Relaxed structures from a DFT study of As on Ga's site next to interstitial H in GaAs (F-43m)

They can include metastable forms, forms that only their symmetry keeps from distorting, and reference structures, such as a clean host or a free molecule. Many lattices were held, and may come from another functional. Learned potentials proposed many of the starting structures, and made any amorphous part.

A supercell with the defect (109 As, 107 Ga and 1 H atoms, charge +1), relaxed in r2SCAN:
217
Lattice="0 0 -17.0037 17.0042 0 0 0 -17.0043 0" pbc="T T T"
Ga 11.318 -16.999 -16.999
Ga 8.499 -14.168 -17.001
Ga 11.336 -11.336 -16.997
Ga 16.999 -11.318 -16.999
Ga 2.837 -8.5 -17.002
Ga 8.52 -8.52 -17.001
Ga 14.168 -8.499 -17.001
Ga 5.72 -5.72 -16.999
Ga 8.5 -2.837 -17.002
Ga 14.127 -14.127 -16.944
Ga 2.928 -2.928 -16.94
As 1.353 -15.555 -15.553
As 7.083 -15.588 -15.587
As 12.719 -15.573 -15.573
As 4.234 -12.767 -15.585
As 9.911 -12.747 -15.585
As 15.572 -12.719 -15.573
As 1.417 -9.914 -15.584
As 7.08 -9.924 -15.588
As 12.747 -9.911 -15.585
As 4.256 -7.089 -15.584
As 9.924 -7.08 -15.588
As 15.588 -7.083 -15.587
As 1.413 -4.259 -15.577
As 7.089 -4.256 -15.584
As 12.767 -4.234 -15.585
As 4.258 -1.413 -15.578
As 9.914 -1.417 -15.584
As 15.555 -1.353 -15.553
Ga 5.666 -14.173 -14.171
Ga 11.312 -14.152 -14.151
Ga 2.83 -11.333 -14.17
Ga 8.495 -11.333 -14.167
Ga 14.152 -11.312 -14.151
Ga -0.002 -8.499 -14.167
Ga 5.668 -8.508 -14.167
Ga 11.332 -8.495 -14.167
Ga 2.841 -5.677 -14.159
Ga 8.508 -5.668 -14.167
Ga 14.173 -5.666 -14.171
Ga 0.023 -2.818 -14.166
Ga 5.677 -2.841 -14.16
Ga 11.333 -2.83 -14.17
Ga 2.818 -0.023 -14.167
Ga 8.499 0.002 -14.167
Ga 14.127 -16.943 -14.125
Ga 16.943 -14.127 -14.125
As 4.235 -15.586 -12.765
As 1.417 -12.751 -12.75
As 7.081 -12.754 -12.754
As 4.251 -9.923 -12.753
As 9.917 -9.917 -12.753
As 1.417 -7.087 -12.751
As 7.087 -7.088 -12.756
As 12.754 -7.081 -12.754
As 4.253 -4.253 -12.75
As 9.923 -4.251 -12.753
As 15.586 -4.235 -12.765
As 7.087 -1.417 -12.751
As 12.751 -1.417 -12.75
As 9.911 -15.586 -12.747
As 15.572 -15.572 -12.716
As 12.746 -12.746 -12.745
As 15.585 -9.911 -12.747
As 1.415 -1.415 -12.736
Ga 11.336 -16.998 -11.335
Ga 17 -17 -11.317
Ga 2.83 -14.171 -11.332
Ga 8.495 -14.168 -11.331
Ga 14.151 -14.151 -11.31
Ga 5.667 -11.337 -11.335
Ga 11.329 -11.329 -11.328
Ga 16.998 -11.336 -11.335
Ga 2.836 -8.506 -11.336
Ga 8.502 -8.502 -11.334
Ga 14.168 -8.495 -11.331
Ga 0.004 -5.66 -11.343
Ga 5.674 -5.674 -11.338
Ga 11.337 -5.667 -11.335
Ga 2.842 -2.842 -11.325
Ga 8.506 -2.836 -11.336
Ga 14.171 -2.83 -11.332
Ga 5.66 -0.004 -11.343
As 1.417 -15.585 -9.913
As 7.08 -15.589 -9.923
As 12.747 -15.585 -9.91
As 4.251 -12.754 -9.922
As 9.917 -12.753 -9.917
As 15.585 -12.747 -9.91
As 1.418 -9.928 -9.928
As 7.085 -9.921 -9.92
As 12.753 -9.917 -9.917
As 4.255 -7.089 -9.923
As 9.92 -7.085 -9.92
As 15.589 -7.08 -9.923
As 1.417 -4.252 -9.917
As 7.088 -4.255 -9.923
As 12.754 -4.251 -9.922
As 4.252 -1.417 -9.917
As 9.928 -1.418 -9.928
As 15.585 -1.417 -9.913
Ga 14.168 -17.003 -8.498
Ga 5.668 -14.169 -8.506
Ga 11.332 -14.168 -8.494
Ga 17.002 -14.168 -8.498
Ga 2.836 -11.337 -8.505
Ga 8.502 -11.336 -8.501
Ga 14.168 -11.332 -8.494
Ga -0.002 -8.521 -8.52
Ga 5.671 -8.505 -8.503
Ga 11.336 -8.502 -8.501
Ga 2.839 -5.675 -8.508
Ga 8.505 -5.671 -8.503
Ga 14.169 -5.668 -8.506
Ga -0.001 -2.838 -8.499
Ga 5.675 -2.839 -8.508
Ga 11.336 -2.836 -8.505
Ga 2.838 0.001 -8.499
Ga 8.521 0.002 -8.52
As 4.255 -15.586 -7.088
As 9.923 -15.588 -7.08
As 15.587 -15.587 -7.083
As 1.417 -12.751 -7.087
As 7.087 -12.756 -7.087
As 12.754 -12.754 -7.08
As 4.254 -9.924 -7.088
As 9.92 -9.92 -7.085
As 15.588 -9.923 -7.08
As 1.424 -7.118 -7.118
As 7.087 -7.087 -7.087
As 12.756 -7.087 -7.087
As 4.255 -4.255 -7.09
As 9.924 -4.255 -7.088
As 15.586 -4.256 -7.088
As 1.419 -1.42 -7.087
As 7.118 -1.424 -7.117
As 12.751 -1.417 -7.087
Ga 5.721 -17.002 -5.719
Ga 2.84 -14.16 -5.677
Ga 8.506 -14.168 -5.666
Ga 14.172 -14.172 -5.666
Ga 0.003 -11.344 -5.659
Ga 5.674 -11.339 -5.673
Ga 11.336 -11.336 -5.667
Ga 2.839 -8.509 -5.673
Ga 8.504 -8.504 -5.67
Ga 14.168 -8.506 -5.667
Ga 5.673 -5.673 -5.671
Ga 11.339 -5.674 -5.673
Ga 17.002 -5.721 -5.719
Ga 2.839 -2.839 -5.676
Ga 8.509 -2.839 -5.673
Ga 14.16 -2.84 -5.677
Ga 0.004 -0.004 -5.677
Ga 11.344 -0.003 -5.659
As 1.412 -15.577 -4.259
As 7.088 -15.585 -4.255
As 4.252 -12.751 -4.252
As 9.922 -12.753 -4.251
As 1.416 -9.918 -4.252
As 7.088 -9.924 -4.255
As 12.753 -9.922 -4.251
As 4.255 -7.091 -4.254
As 9.924 -7.088 -4.255
As 15.585 -7.088 -4.255
As 1.403 -4.319 -4.318
As 7.091 -4.255 -4.254
As 12.751 -4.252 -4.253
As 4.319 -1.403 -4.318
As 9.918 -1.416 -4.251
As 15.577 -1.412 -4.259
As 12.766 -15.585 -4.235
As 15.585 -12.766 -4.235
Ga 2.93 -16.939 -2.931
Ga 16.939 -2.93 -2.93
Ga 0.023 -14.169 -2.816
Ga 5.676 -14.16 -2.839
Ga 11.333 -14.17 -2.83
Ga 2.841 -11.327 -2.841
Ga 8.505 -11.337 -2.834
Ga 14.17 -11.333 -2.83
Ga -0.001 -8.5 -2.837
Ga 5.674 -8.509 -2.838
Ga 11.337 -8.506 -2.834
Ga 2.84 -5.676 -2.837
Ga 8.509 -5.675 -2.838
Ga 14.16 -5.676 -2.839
Ga 5.676 -2.84 -2.837
Ga 11.327 -2.842 -2.841
Ga 8.5 0.001 -2.837
Ga 14.169 -0.023 -2.816
H 2.679 -2.68 -2.692
As 1.801 -1.801 -1.804
As 4.258 -15.577 -1.411
As 9.914 -15.585 -1.417
As 15.557 -15.557 -1.353
As 7.087 -12.751 -1.417
As 12.75 -12.75 -1.417
As 1.414 -12.736 -1.414
As 4.251 -9.918 -1.416
As 9.928 -9.928 -1.418
As 15.584 -9.914 -1.417
As 1.419 -7.087 -1.419
As 7.117 -7.117 -1.424
As 12.751 -7.087 -1.417
As 4.32 -4.32 -1.399
As 9.918 -4.252 -1.416
As 15.577 -4.258 -1.411
As 7.087 -1.419 -1.419
As 12.736 -1.414 -1.415
Ga 2.816 -14.168 -0.022
Ga 5.66 -11.344 -0.002
Ga 0.004 -5.676 -0.003
Ga 11.344 -5.66 -0.002
Ga 14.168 -2.816 -0.022
As 0.041 -0.041 -0.036
Ga 5.676 -0.004 -0.003
